Relaxed point defects in Ca3MoO6 (P21/c)

Each is one defect in a periodic cell, named by the atoms that it adds and removes. Nearby atoms may have rearranged, and its site needn't be the most stable one. Unless it was free, the lattice is the bulk crystal's, which may come from another functional.

O in place of one Mo atom (Ca24Mo7O49, charge +3, atomic moments summing to 0.8 μB), loosely relaxed in r2SCAN:
80
Lattice="-11.026 0 0.0413 -5.5107 5.8118 -7.9532 -5.5107 -5.8118 -7.9532" pbc="T T T"
Ca -16.699 -0.077 -15.778
Ca -13.888 -0.305 -13.952
Ca -19.347 -0.527 -13.673
O -17.204 0.322 -13.598
O -9.377 1.453 -13.447
O -15.578 -1.556 -12.574
O -14.951 1.041 -12.263
O -10.132 -1.734 -12.234
Ca -19.224 2.817 -11.984
Mo -16.493 -0.039 -11.842
Ca -13.894 -2.832 -11.708
O -12.27 -0.932 -11.745
O -10.875 -0.595 -11.708
O -12.047 2.118 -11.546
O -18.077 -1.044 -11.388
O -17.435 1.524 -11.227
O -10.465 -0.465 -10.323
Ca -13.559 0.544 -10.197
O -15.729 -0.474 -10.136
Ca -10.9 -2.89 -9.964
Ca -8.122 0.275 -9.76
O -8.787 2.546 -9.792
Ca -16.792 3.192 -9.781
Ca -11.031 3.286 -9.808
O -8.575 -3.227 -9.715
Ca -16.729 -2.587 -9.592
O -14.62 2.485 -9.569
O -14.654 -3.56 -9.439
O -12.946 -1.35 -8.862
O -12.928 4.437 -8.569
O -12.295 1.813 -8.474
O -12.303 -3.962 -8.358
O -7.255 4.421 -8.421
O -7.286 -1.362 -8.314
O -6.723 1.783 -8.228
O -6.752 -4.123 -7.965
Mo -13.706 -2.743 -7.973
Ca -16.335 0.032 -7.956
Mo -8.476 -2.827 -7.858
Mo -13.794 2.862 -7.873
Mo -8.267 2.878 -7.948
O -10.061 -1.947 -7.836
Ca -11.255 -0.04 -7.78
O -9.842 3.911 -7.688
O -9.318 -4.499 -7.45
O -9.295 1.213 -7.523
O -15.327 -1.939 -7.448
O -15.29 3.942 -7.29
O -14.661 1.327 -7.14
O -14.603 -4.508 -6.918
O -6.58 -4.864 -6.687
O -12.999 -2.381 -6.266
O -12.967 3.211 -6.162
O -8.013 -2.527 -6.099
O -7.833 3.081 -6.1
Ca -10.929 -3.326 -6.008
Ca -5.527 2.507 -5.967
Ca -10.747 2.552 -6.032
Ca -8.268 -0.126 -5.889
Ca -5.695 -2.948 -5.775
O -5.981 0.184 -5.771
Ca -13.942 -0.293 -5.658
O -11.835 0.537 -5.597
O -10.208 -1.451 -4.87
O -4.443 -1.51 -4.318
O -9.52 1.117 -4.35
O -4.01 1.168 -4.241
Mo -11.024 -0.014 -3.927
Mo -5.488 0.013 -3.924
Ca -13.459 2.736 -3.95
Ca -8.623 -2.662 -3.798
O -7.036 -1.078 -3.644
O -12.565 -1.069 -3.486
O -6.578 1.6 -3.512
O -11.859 1.441 -2.986
O -10.141 -0.633 -2.327
O -5.021 -0.124 -2.08
Ca -8.03 0.312 -2.095
Ca -2.691 0.243 -1.874
Ca -10.671 0.036 -0.155

O in place of one Mo atom (Ca24Mo7O49, charge +1, atomic moments summing to 0.9 μB), loosely relaxed in r2SCAN:
80
Lattice="-11.026 0 0.0413 -5.5107 5.8118 -7.9532 -5.5107 -5.8118 -7.9532" pbc="T T T"
Ca -13.872 -0.339 -13.908
Ca -19.312 -0.551 -13.68
O -17.162 0.238 -13.662
O -9.347 1.413 -13.479
O -15.572 -1.576 -12.537
O -10.176 -1.826 -12.289
O -14.949 1.023 -12.282
O -10.983 -0.664 -12.048
Ca -19.262 2.829 -11.988
O -12.361 -1.064 -11.907
Mo -16.48 -0.038 -11.845
Ca -13.863 -2.85 -11.748
O -18.161 -0.948 -11.461
O -12.078 2.069 -11.493
O -17.378 1.627 -11.397
Ca -13.2 0.556 -10.327
O -15.858 -0.464 -10.135
Ca -10.947 -2.568 -10.013
O -10.387 -0.319 -9.883
Ca -11.041 3.204 -9.904
Ca -8.191 0.265 -9.755
O -8.774 2.56 -9.794
Ca -16.755 3.18 -9.817
O -8.676 -3.223 -9.688
Ca -16.734 -2.626 -9.55
O -14.581 2.421 -9.568
O -14.636 -3.501 -9.481
O -12.947 -1.314 -8.828
O -12.927 4.434 -8.564
O -7.217 4.415 -8.454
O -12.308 -3.935 -8.377
O -12.245 1.844 -8.395
O -7.322 -1.385 -8.323
O -6.693 1.785 -8.278
O -6.798 -4.169 -8.027
Mo -13.701 -2.726 -7.966
Mo -8.245 2.877 -7.956
Ca -16.358 0.007 -7.939
Mo -13.79 2.827 -7.89
Ca -11.161 5.75 -7.875
Mo -8.519 -2.852 -7.831
Ca -11.193 -0.027 -7.771
O -10.095 -1.993 -7.693
O -9.789 3.937 -7.656
O -9.252 1.249 -7.459
O -9.321 -4.52 -7.394
O -15.345 -1.982 -7.446
O -15.276 3.936 -7.324
O -14.678 1.317 -7.14
O -14.558 -4.537 -6.943
O -6.609 -4.872 -6.723
O -13.008 -2.373 -6.253
O -7.977 -2.528 -6.093
O -7.77 3.084 -6.12
O -13.005 3.16 -6.127
Ca -5.486 2.517 -6
Ca -10.792 2.575 -6.039
Ca -10.955 -3.377 -5.894
Ca -8.243 -0.156 -5.846
O -5.981 0.248 -5.784
Ca -5.753 -3.082 -5.564
Ca -13.956 -0.284 -5.646
O -11.823 0.516 -5.595
O -10.197 -1.469 -4.789
O -9.537 1.125 -4.365
O -4.492 -1.51 -4.337
O -3.989 1.149 -4.239
Mo -11.026 -0.009 -3.928
Mo -5.515 0.059 -3.916
Ca -13.535 2.793 -3.908
Ca -8.504 -2.697 -3.767
O -7.138 -0.888 -3.728
O -12.58 -1.057 -3.492
O -6.513 1.659 -3.43
O -11.894 1.466 -2.997
O -10.157 -0.584 -2.29
O -5.017 -0.22 -2.104
Ca -8.034 0.354 -2.049
Ca -2.701 0.248 -1.892
Ca -10.685 0.012 -0.132

O in place of one Mo atom (Ca24Mo7O49, charge -1, atomic moments summing to 0.8 μB), loosely relaxed in r2SCAN:
80
Lattice="-11.026 0 0.0413 -5.5107 5.8118 -7.9532 -5.5107 -5.8118 -7.9532" pbc="T T T"
Ca -16.585 0.021 -15.793
O -11.27 0.214 -13.963
Ca -19.901 -0.425 -13.743
Ca -13.406 -0.288 -13.556
O -17.339 0.352 -13.64
O -15.776 -1.649 -12.495
O -10.111 -1.92 -12.437
O -15 0.971 -12.306
Mo -16.605 -0.037 -11.96
O -9.525 1.031 -11.986
O -12.801 -1.153 -11.462
O -18.136 -1.043 -11.38
O -10.778 0.536 -11.445
O -17.509 1.59 -11.298
O -11.698 1.646 -11.298
Ca -11.194 -2.355 -10.331
O -15.945 -0.29 -10.111
O -10.428 0.008 -10.117
Ca -13.718 0.235 -10.051
Ca -8.059 0.421 -9.876
Ca -16.602 3.192 -9.856
Ca -16.664 -2.48 -9.813
O -8.863 2.674 -9.762
Ca -11.078 3.343 -9.759
O -14.47 -3.274 -9.709
O -8.913 -3.165 -9.739
O -14.358 2.529 -9.724
O -12.854 4.497 -8.539
O -7.328 4.523 -8.528
O -6.72 -3.901 -8.356
O -12.158 -3.834 -8.423
O -12.911 -1.259 -8.447
O -7.343 -1.278 -8.404
O -12.188 1.916 -8.258
O -6.712 1.892 -8.317
Mo -13.752 -2.927 -7.969
Mo -8.317 -2.938 -7.955
Mo -8.293 2.975 -7.968
Ca -16.486 0.004 -7.928
Ca -11.093 -0.019 -7.874
Mo -13.772 2.918 -7.918
O -15.362 3.92 -7.591
O -9.911 3.899 -7.635
O -15.353 -1.911 -7.525
O -9.802 -1.827 -7.514
O -9.208 1.303 -7.461
O -14.593 -4.528 -7.376
O -9.207 -4.498 -7.352
O -14.707 1.346 -7.292
O -7.736 3.231 -6.17
Ca -5.436 -3.317 -6.061
O -7.645 -2.684 -6.116
O -13.149 -2.62 -6.134
Ca -10.943 2.524 -6.086
Ca -5.529 2.573 -6.097
O -13.146 3.308 -6.146
Ca -10.953 -3.25 -6.034
Ca -8.32 -0.395 -6.044
Ca -13.942 -0.417 -5.947
O -6.092 0.278 -5.769
O -11.765 0.315 -5.717
O -10.131 -1.649 -4.602
O -4.578 -1.634 -4.55
O -9.491 0.961 -4.514
O -3.871 0.915 -4.277
Ca -8.327 -2.895 -3.962
Mo -11.004 -0.032 -3.969
Mo -5.492 -0.034 -3.976
Ca -13.689 2.839 -3.972
Ca -8.399 2.875 -3.976
Ca -13.748 -2.878 -3.94
O -12.54 -1.054 -3.47
O -7.005 -1.124 -3.528
O -6.504 1.53 -3.492
O -11.885 1.542 -3.277
O -10.213 -0.413 -2.269
O -4.932 -0.253 -2.127
Ca -2.725 0.334 -2.059
Ca -8.052 0.342 -2.039
Ca -10.959 0.057 -0.171

O in place of one Mo atom (Ca24Mo7O49, charge -3, atomic moments summing to 0.9 μB), loosely relaxed in r2SCAN:
80
Lattice="-11.026 0 0.0413 -5.5107 5.8118 -7.9532 -5.5107 -5.8118 -7.9532" pbc="T T T"
Ca -16.711 -0.053 -15.779
Ca -13.639 -0.219 -13.958
O -11.48 0.103 -14.012
Ca -19.976 -0.392 -13.616
O -17.314 0.377 -13.595
O -15.608 -1.562 -12.54
O -15.015 1.077 -12.45
O -9.971 -2.033 -12.312
O -9.229 1.115 -12.143
Ca -13.828 -2.839 -11.886
Mo -16.523 0.036 -11.923
O -17.983 -1.095 -11.371
O -11.216 -0.41 -11.406
O -12.465 -1.097 -11.335
O -12.257 1.962 -11.267
O -17.378 1.571 -11.137
O -15.703 -0.327 -10.159
Ca -8.372 0.311 -10.219
Ca -10.938 -2.693 -10.059
O -10.669 -0.36 -10.068
Ca -13.508 0.5 -10.007
Ca -11.103 3.196 -9.872
O -8.761 -3.2 -9.824
Ca -16.606 -2.452 -9.834
O -14.434 -3.221 -9.725
O -8.799 2.651 -9.74
Ca -16.726 3.292 -9.7
O -14.604 2.518 -9.609
O -12.895 4.434 -8.701
O -6.719 -3.92 -8.461
O -7.36 4.536 -8.452
O -12.155 -3.851 -8.413
O -7.305 -1.255 -8.447
O -13.023 -1.208 -8.398
O -12.272 1.855 -8.306
O -6.699 1.927 -8.185
Mo -8.187 -2.885 -7.978
Ca -16.428 0.065 -8.025
Mo -13.82 -2.905 -7.896
Mo -13.804 2.948 -7.902
Mo -8.31 2.909 -7.939
Ca -11.153 -0.082 -7.791
O -9.823 -1.899 -7.737
O -9.91 3.905 -7.629
O -9.228 -4.564 -7.536
O -15.391 -1.971 -7.472
O -15.367 3.958 -7.513
O -14.513 -4.581 -7.424
O -9.263 1.285 -7.435
O -14.709 1.383 -7.188
Ca -10.857 -3.3 -6.2
O -7.759 -2.714 -6.16
O -13.055 -2.563 -6.155
O -13.069 3.406 -6.2
O -7.783 3.224 -6.117
Ca -8.247 -0.323 -5.962
Ca -10.878 2.571 -6.019
Ca -5.541 2.642 -5.996
Ca -13.979 -0.4 -5.936
O -5.983 0.281 -5.837
O -11.863 0.456 -5.663
Ca -5.564 -3.722 -5.204
O -10.184 -1.484 -4.861
O -9.455 1.066 -4.486
O -4.573 -1.644 -4.406
O -3.854 0.893 -4.242
Ca -13.616 -2.918 -3.98
Mo -10.989 0.014 -3.964
Mo -5.5 -0.035 -4.011
Ca -13.576 2.773 -4.023
Ca -8.518 -2.75 -3.827
O -7.167 -0.915 -3.771
O -6.462 1.627 -3.563
O -12.487 -0.999 -3.372
O -11.757 1.603 -3.275
O -10.136 -0.464 -2.311
O -5.097 -0.247 -2.131
Ca -8.008 0.442 -2.06
Ca -2.829 0.332 -1.935
Ca -10.923 0.12 -0.124

O in place of one Mo atom (Ca24Mo7O49, charge -5, atomic moments summing to 0.9 μB), loosely relaxed in r2SCAN:
80
Lattice="-11.026 0 0.0413 -5.5107 5.8118 -7.9532 -5.5107 -5.8118 -7.9532" pbc="T T T"
O -11.419 0.202 -14.114
Ca -13.558 -0.225 -13.94
Ca -20.155 -0.406 -13.577
O -17.307 0.404 -13.581
O -15.663 -1.584 -12.632
O -9.869 -2.122 -12.408
O -14.985 1.089 -12.45
O -9.25 1.186 -12.163
Mo -16.489 0.01 -11.919
O -12.816 -1.097 -11.73
O -11.646 -0.306 -11.585
O -17.943 -1.09 -11.313
O -17.33 1.587 -11.153
O -12.3 2.228 -11.225
Ca -10.932 -2.26 -10.384
O -15.623 -0.355 -10.212
Ca -8.415 0.332 -10.219
Ca -13.314 0.508 -10.17
O -14.489 -3.328 -9.755
O -8.821 -3.126 -9.778
Ca -16.591 -2.434 -9.762
O -8.659 2.692 -9.755
Ca -10.983 3.055 -9.776
O -10.47 -0.135 -9.702
Ca -16.766 3.301 -9.682
O -14.659 2.383 -9.54
O -12.89 -1.369 -8.737
O -12.901 4.371 -8.749
O -6.735 -3.928 -8.482
O -12.111 -3.896 -8.449
O -7.238 -1.256 -8.377
O -7.341 4.562 -8.4
O -12.287 1.808 -8.233
O -6.658 1.914 -8.16
Ca -16.325 0.13 -8.081
Mo -13.707 -2.91 -7.969
Mo -8.198 -2.878 -7.973
Mo -13.814 2.931 -7.887
Mo -8.273 2.889 -7.912
Ca -11.229 5.704 -7.784
Ca -11.21 -0.194 -7.7
O -9.908 3.871 -7.665
O -9.227 -4.606 -7.551
O -9.741 -1.881 -7.556
O -14.447 -4.565 -7.459
O -15.246 -1.87 -7.538
O -15.375 3.961 -7.544
O -9.239 1.311 -7.418
O -14.691 1.409 -7.052
Ca -10.788 -3.366 -6.167
O -12.955 -2.443 -6.242
O -13.033 3.465 -6.229
O -7.731 -2.772 -6.132
Ca -10.917 2.531 -6.098
O -7.754 3.207 -6.119
Ca -8.186 -0.377 -6.038
O -5.889 0.241 -5.852
Ca -5.502 2.616 -5.946
Ca -14.117 -0.419 -5.833
O -12.001 0.491 -5.582
Ca -5.627 -3.678 -5.131
O -10.284 -1.512 -4.865
O -9.519 1.014 -4.622
O -4.564 -1.647 -4.409
O -3.843 0.85 -4.101
Ca -13.557 -2.922 -4.04
Mo -11.028 0.01 -3.97
Mo -5.527 -0.034 -3.974
Ca -13.537 2.748 -4.043
Ca -8.431 2.876 -3.963
O -7.243 -0.819 -3.856
Ca -8.613 -2.646 -3.719
O -6.431 1.65 -3.577
O -12.511 -0.985 -3.309
O -11.683 1.598 -3.188
O -10.062 -0.541 -2.365
O -5.18 -0.348 -2.111
Ca -7.947 0.428 -2.021
Ca -2.916 0.343 -1.856
Ca -10.871 0.17 -0.213

Ca in place of one O atom (Ca25Mo8O47, charge +2, atomic moments summing to 1.8 μB), relaxed in r2SCAN:
80
Lattice="-11.026 0 0.0413 -5.5107 5.8118 -7.9532 -5.5107 -5.8118 -7.9532" pbc="T T T"
Ca -13.933 -0.312 -13.861
O -11.711 0.19 -13.709
O -17.326 0.321 -13.689
Ca -19.422 -0.922 -13.231
O -9.434 1.072 -12.836
O -15.631 -1.522 -12.583
O -15.037 1.062 -12.267
O -10.116 -1.83 -12.214
Ca -13.767 -2.849 -11.985
Mo -11.082 0.003 -11.928
Mo -16.518 -0.015 -11.849
Ca -13.849 2.982 -11.793
O -18.061 -1.146 -11.381
O -12.646 -1.001 -11.406
O -17.541 1.525 -11.355
O -11.975 1.722 -11.439
O -10.296 -0.104 -10.209
Ca -10.927 -2.532 -10.086
O -15.888 -0.324 -10.101
Ca -13.684 0.536 -10.058
Ca -16.717 3.246 -9.984
O -14.579 -3.155 -9.86
Ca -8.066 0.358 -9.881
Ca -11.086 3.288 -9.927
Ca -16.803 -2.559 -9.764
O -8.879 2.606 -9.769
O -8.807 -3.321 -9.702
O -14.502 2.688 -9.599
O -7.265 4.467 -8.596
O -12.49 -3.852 -8.497
O -7.347 -1.324 -8.392
O -12.954 -0.867 -8.37
O -6.697 1.86 -8.408
O -12.931 4.628 -8.426
Mo -13.824 -2.474 -8.321
O -12.197 2.013 -8.343
O -6.707 -3.939 -8.141
Ca -10.947 0.102 -7.99
Mo -8.237 2.905 -7.973
Mo -8.315 -2.932 -7.902
Ca -16.49 0.012 -7.872
Mo -13.767 2.962 -7.862
Ca -5.591 5.702 -7.931
O -9.923 -1.906 -7.692
O -15.458 -2.143 -7.552
O -9.78 3.973 -7.617
O -9.141 1.33 -7.367
O -9.283 -4.502 -7.335
O -14.752 1.403 -7.32
O -15.162 4.127 -7.175
Ca -13.598 -4.597 -6.631
O -13.104 -2.531 -6.245
O -7.61 3.269 -6.207
O -7.882 -2.612 -6.064
Ca -10.848 2.576 -6.062
O -13.052 2.993 -6.046
Ca -10.841 -3.155 -5.938
Ca -13.692 -0.285 -5.879
Ca -8.358 -0.33 -5.877
Ca -5.407 2.573 -5.926
Ca -5.713 -3.233 -5.783
O -6.148 0.301 -5.786
O -11.514 0.351 -5.707
O -4.626 -1.619 -4.516
O -10.124 -1.614 -4.43
O -3.912 0.931 -4.389
O -9.407 1.015 -4.289
Ca -2.811 -2.902 -4.029
Mo -5.507 -0.006 -4.013
Mo -10.981 0.017 -3.889
Ca -13.694 2.651 -3.845
O -12.574 -1.032 -3.58
O -7.084 -1.015 -3.615
O -6.431 1.62 -3.485
O -11.915 1.512 -3.202
O -4.953 -0.259 -2.181
Ca -8.135 0.392 -2.188
O -10.328 -0.338 -2.101
Ca -2.713 0.208 -2.027
Ca -5.532 0.018 -0.003

Ca in place of one O atom (Ca25Mo8O47, charge +4), loosely relaxed in r2SCAN:
80
Lattice="-11.026 0 0.0413 -5.5107 5.8118 -7.9532 -5.5107 -5.8118 -7.9532" pbc="T T T"
Ca -11.709 -0.73 -14.607
Ca -19.467 -0.371 -13.871
Ca -14.468 -0.408 -13.731
O -17.209 0.286 -13.608
O -10.256 -1.404 -12.586
O -9.87 1.166 -12.639
O -15.756 -1.63 -12.297
O -12.644 -0.588 -12.186
O -15.155 1.115 -12.179
Ca -19.271 2.851 -11.959
Ca -13.801 -2.853 -11.834
Mo -16.727 0.064 -11.77
Mo -10.992 0.116 -11.653
O -18.242 -0.996 -11.339
O -11.997 1.616 -11.172
O -17.634 1.559 -11.147
O -10.353 -0.363 -10.051
O -15.972 -0.27 -10.051
Ca -13.806 0.354 -10.126
Ca -10.837 -2.82 -9.798
Ca -16.688 -2.413 -9.831
Ca -11.147 3.27 -9.771
O -14.6 -3.47 -9.68
O -8.541 -3.303 -9.677
O -8.897 2.655 -9.75
Ca -16.688 3.258 -9.708
Ca -8.118 0.272 -9.638
O -14.523 2.47 -9.57
O -12.825 -1.469 -8.94
O -12.921 4.476 -8.514
O -7.27 4.479 -8.52
O -12.224 -3.995 -8.391
O -7.196 -1.412 -8.267
O -6.791 1.82 -8.277
O -12.274 1.871 -8.246
Mo -13.724 -2.886 -7.97
Mo -8.309 2.883 -7.963
Ca -16.439 0.082 -7.881
Mo -13.811 2.893 -7.872
Ca -11.137 5.749 -7.878
O -6.623 -4.174 -7.845
Mo -8.223 -3.024 -7.807
Ca -11.19 -0.136 -7.812
O -9.809 -1.985 -7.709
O -15.207 -1.772 -7.579
O -9.258 1.292 -7.465
O -9.845 3.934 -7.506
O -15.432 4.077 -7.483
O -9.273 -4.568 -7.358
O -14.675 -4.39 -7.238
O -14.753 1.407 -7.142
O -13.007 -2.446 -6.275
O -7.604 3.326 -6.163
Ca -10.888 -3.309 -6.079
Ca -5.456 -2.972 -6.106
O -13.164 3.288 -6.095
O -7.763 -2.668 -6.008
Ca -8.28 -0.313 -5.995
Ca -10.924 2.552 -6.015
Ca -13.929 -0.317 -5.806
Ca -5.331 2.405 -5.761
O -6.045 0.206 -5.741
O -11.829 0.472 -5.658
O -10.101 -1.502 -4.978
O -4.447 -1.562 -4.505
O -9.511 1.108 -4.523
O -3.892 1.046 -4.249
Mo -10.929 -0.088 -4.065
Mo -5.447 -0.059 -3.952
Ca -13.491 2.749 -3.917
Ca -8.498 -2.726 -3.798
O -6.959 -1.1 -3.588
O -12.443 -1.14 -3.532
O -6.399 1.646 -3.514
O -11.736 1.345 -2.937
O -9.901 -0.737 -2.547
O -4.973 -0.247 -2.111
Ca -7.852 0.356 -2.115
Ca -2.672 0.184 -2.034
Ca -10.494 0.629 -0.939

Ca in place of one O atom (Ca25Mo8O47, charge +3, atomic moments summing to 0.8 μB), loosely relaxed in r2SCAN:
80
Lattice="-11.026 0 0.0413 -5.5107 5.8118 -7.9532 -5.5107 -5.8118 -7.9532" pbc="T T T"
Ca -13.936 -0.318 -13.911
O -11.692 0.231 -13.707
O -17.31 0.312 -13.702
Ca -19.371 -0.957 -13.304
O -9.46 0.992 -12.702
O -15.6 -1.514 -12.586
O -15.019 1.059 -12.284
O -10.147 -1.724 -12.239
Mo -16.508 -0.009 -11.863
Mo -11.09 0.02 -11.921
Ca -13.836 2.977 -11.804
O -18.047 -1.156 -11.426
O -12.599 -0.951 -11.448
O -17.551 1.528 -11.38
O -11.9 1.677 -11.448
O -10.321 -0.129 -10.199
O -15.908 -0.309 -10.107
Ca -10.917 -2.543 -10.029
Ca -13.721 0.524 -10.007
Ca -16.718 3.236 -9.988
O -14.567 -3.125 -9.877
Ca -8.074 0.349 -9.937
Ca -11.088 3.317 -9.877
Ca -16.8 -2.555 -9.78
O -8.902 2.589 -9.751
O -8.805 -3.313 -9.716
O -14.499 2.672 -9.631
O -7.275 4.471 -8.579
O -12.532 -3.895 -8.445
O -7.36 -1.327 -8.437
O -12.904 -0.913 -8.401
O -6.713 1.851 -8.423
O -12.217 1.963 -8.376
O -12.9 4.57 -8.443
Mo -13.834 -2.486 -8.314
O -6.697 -3.926 -8.132
Ca -11.052 -5.786 -7.954
Ca -10.927 0.102 -7.973
Mo -8.241 2.894 -7.965
Mo -8.311 -2.923 -7.912
Ca -5.5 0.001 -7.917
Mo -13.77 2.934 -7.892
Ca -5.581 5.699 -7.937
O -9.925 -1.914 -7.693
O -15.462 -2.105 -7.555
O -9.785 3.975 -7.613
O -9.276 -4.496 -7.357
O -14.765 1.371 -7.371
O -9.142 1.345 -7.322
O -15.156 4.101 -7.196
Ca -13.602 -4.539 -6.519
O -13.129 -2.498 -6.205
O -7.59 3.278 -6.206
O -7.872 -2.592 -6.073
O -13.064 2.936 -6.064
Ca -10.842 2.575 -6.037
Ca -5.719 -3.194 -5.857
Ca -10.836 -3.136 -5.936
Ca -13.695 -0.255 -5.903
Ca -5.404 2.557 -5.947
Ca -8.364 -0.316 -5.839
O -6.152 0.304 -5.778
O -11.51 0.343 -5.693
O -4.668 -1.638 -4.489
O -10.104 -1.611 -4.43
O -3.921 0.935 -4.402
O -9.413 1.028 -4.261
Ca -2.831 -2.864 -3.982
Mo -5.514 -0.003 -4.005
Ca -8.245 2.955 -4.049
Mo -10.984 0.014 -3.879
Ca -13.691 2.648 -3.85
O -12.563 -1.041 -3.55
O -7.102 -0.994 -3.608
O -6.412 1.651 -3.476
O -11.926 1.509 -3.198
O -4.954 -0.247 -2.179
Ca -8.147 0.391 -2.171
O -10.328 -0.348 -2.095
Ca -2.714 0.213 -2.009

Ca in place of one O atom (Ca25Mo8O47, charge +1, atomic moments summing to 0.9 μB), loosely relaxed in r2SCAN:
80
Lattice="-11.026 0 0.0413 -5.5107 5.8118 -7.9532 -5.5107 -5.8118 -7.9532" pbc="T T T"
Ca -13.911 -0.328 -13.867
O -11.69 0.204 -13.726
O -17.279 0.286 -13.71
Ca -19.428 -0.922 -13.294
O -9.414 1.067 -12.777
O -15.602 -1.541 -12.549
O -15.039 1.065 -12.308
O -10.112 -1.827 -12.242
Ca -13.767 -2.855 -11.946
Mo -16.517 -0.005 -11.886
Mo -11.069 0.017 -11.929
Ca -13.81 2.944 -11.816
O -18.073 -1.144 -11.431
O -12.645 -0.996 -11.411
O -17.549 1.544 -11.378
O -11.954 1.707 -11.408
O -10.293 -0.138 -10.194
Ca -10.964 -2.506 -10.055
O -15.926 -0.285 -10.115
Ca -13.675 0.455 -9.966
Ca -16.7 3.243 -9.978
O -14.678 -3.276 -9.868
Ca -8.078 0.366 -9.947
Ca -11.112 3.303 -9.918
Ca -16.835 -2.525 -9.8
O -8.83 -3.305 -9.702
O -8.913 2.603 -9.737
O -14.479 2.661 -9.628
O -12.462 -3.834 -8.51
O -7.277 4.485 -8.549
Mo -13.913 -2.519 -8.384
O -7.372 -1.309 -8.443
O -6.714 1.88 -8.421
O -12.903 4.589 -8.433
O -12.884 -0.937 -8.278
O -12.202 1.982 -8.348
O -6.706 -3.926 -8.175
Ca -11.043 -5.755 -7.983
Ca -10.936 0.095 -7.983
Mo -8.251 2.911 -7.956
Ca -5.555 5.735 -7.95
Mo -8.309 -2.918 -7.901
Ca -5.509 0.03 -7.928
Mo -13.77 2.939 -7.882
O -15.497 -1.999 -7.589
O -9.891 -1.891 -7.64
O -9.791 3.989 -7.593
O -14.76 1.382 -7.364
O -9.263 -4.493 -7.338
O -9.145 1.347 -7.323
O -15.179 4.092 -7.22
Ca -13.554 -4.506 -6.568
O -7.62 3.25 -6.181
O -7.81 -2.598 -6.085
O -13.09 -2.515 -6.11
O -13.066 2.97 -6.061
Ca -13.691 -0.317 -5.969
Ca -10.848 2.579 -6.026
Ca -5.639 -3.226 -5.872
Ca -10.861 -3.126 -5.931
Ca -5.418 2.574 -5.931
Ca -8.375 -0.335 -5.843
O -6.167 0.307 -5.783
O -11.511 0.341 -5.693
O -4.669 -1.635 -4.509
O -10.094 -1.615 -4.435
O -3.911 0.907 -4.428
O -9.41 1.011 -4.273
Ca -2.829 -2.862 -3.987
Mo -5.509 -0.007 -4.015
Mo -10.988 0.011 -3.882
Ca -2.703 2.655 -3.898
O -7.093 -1.007 -3.598
O -12.551 -1.039 -3.521
O -6.416 1.62 -3.476
O -11.922 1.521 -3.22
O -4.92 -0.263 -2.187
Ca -8.14 0.38 -2.156
O -10.323 -0.361 -2.105
Ca -2.688 0.236 -1.995

Ca in place of one Mo atom (Ca25Mo7O48, charge -4), loosely relaxed in r2SCAN:
80
Lattice="-11.026 0 0.0413 -5.5107 5.8118 -7.9532 -5.5107 -5.8118 -7.9532" pbc="T T T"
Ca -16.561 -0.008 -15.85
O -11.736 0.392 -14.01
Ca -19.513 -0.383 -13.742
Ca -13.745 -0.334 -13.747
O -17.234 0.305 -13.676
O -9.956 -1.885 -12.531
O -15.688 -1.623 -12.5
O -15.016 1.042 -12.368
O -9.197 1.148 -12.408
Mo -16.538 0 -11.9
Ca -11.023 0.004 -11.918
O -12.861 -1.137 -11.455
O -18.062 -1.038 -11.43
O -17.391 1.623 -11.3
O -12.098 1.882 -11.296
Ca -11.151 -2.425 -10.102
O -15.843 -0.303 -10.124
Ca -8.294 0.335 -10.078
Ca -13.564 0.382 -10.061
Ca -11.123 3.212 -9.898
Ca -16.635 -2.503 -9.833
O -10.305 -0.391 -9.831
Ca -16.644 3.273 -9.809
O -14.449 -3.234 -9.712
O -8.959 -3.204 -9.709
O -14.476 2.575 -9.679
O -8.887 2.614 -9.724
O -12.851 4.489 -8.555
O -6.763 -3.936 -8.487
O -7.335 -1.293 -8.513
O -7.334 4.492 -8.549
O -12.179 -3.871 -8.382
O -12.95 -1.265 -8.442
O -12.227 1.876 -8.302
O -6.704 1.881 -8.344
Ca -16.521 -5.765 -7.97
Mo -13.779 -2.905 -7.925
Mo -8.268 -2.907 -7.94
Ca -11.043 -0.051 -7.879
Ca -16.512 0.007 -7.946
Mo -13.782 2.905 -7.922
Mo -8.27 2.906 -7.945
O -15.382 -1.94 -7.469
O -15.337 3.935 -7.537
O -9.839 3.924 -7.549
O -14.61 -4.548 -7.416
O -9.2 -4.519 -7.371
O -9.774 -1.878 -7.399
O -14.713 1.323 -7.286
O -9.203 1.317 -7.341
O -7.575 -2.61 -6.174
O -13.09 3.238 -6.162
O -7.653 3.197 -6.166
O -13.111 -2.576 -6.139
Ca -10.926 -3.309 -6.008
Ca -10.923 2.535 -6.039
Ca -5.416 2.599 -5.983
Ca -13.934 -0.384 -5.894
Ca -8.314 -0.382 -5.94
Ca -5.375 -3.385 -5.797
O -6.09 0.293 -5.786
O -11.766 0.35 -5.691
O -10.181 -1.606 -4.579
O -4.57 -1.586 -4.487
O -9.476 0.979 -4.447
O -3.903 0.961 -4.312
Ca -8.318 -2.87 -3.956
Mo -5.513 -0.001 -3.967
Ca -8.341 2.888 -3.971
Ca -13.713 -2.889 -3.922
Mo -11.026 -0.001 -3.947
Ca -13.733 2.872 -3.934
O -7.124 -0.96 -3.617
O -12.578 -0.979 -3.451
O -6.457 1.588 -3.45
O -11.869 1.607 -3.315
O -10.286 -0.352 -2.204
O -4.938 -0.291 -2.146
Ca -8.119 0.384 -1.994
Ca -2.712 0.38 -1.998
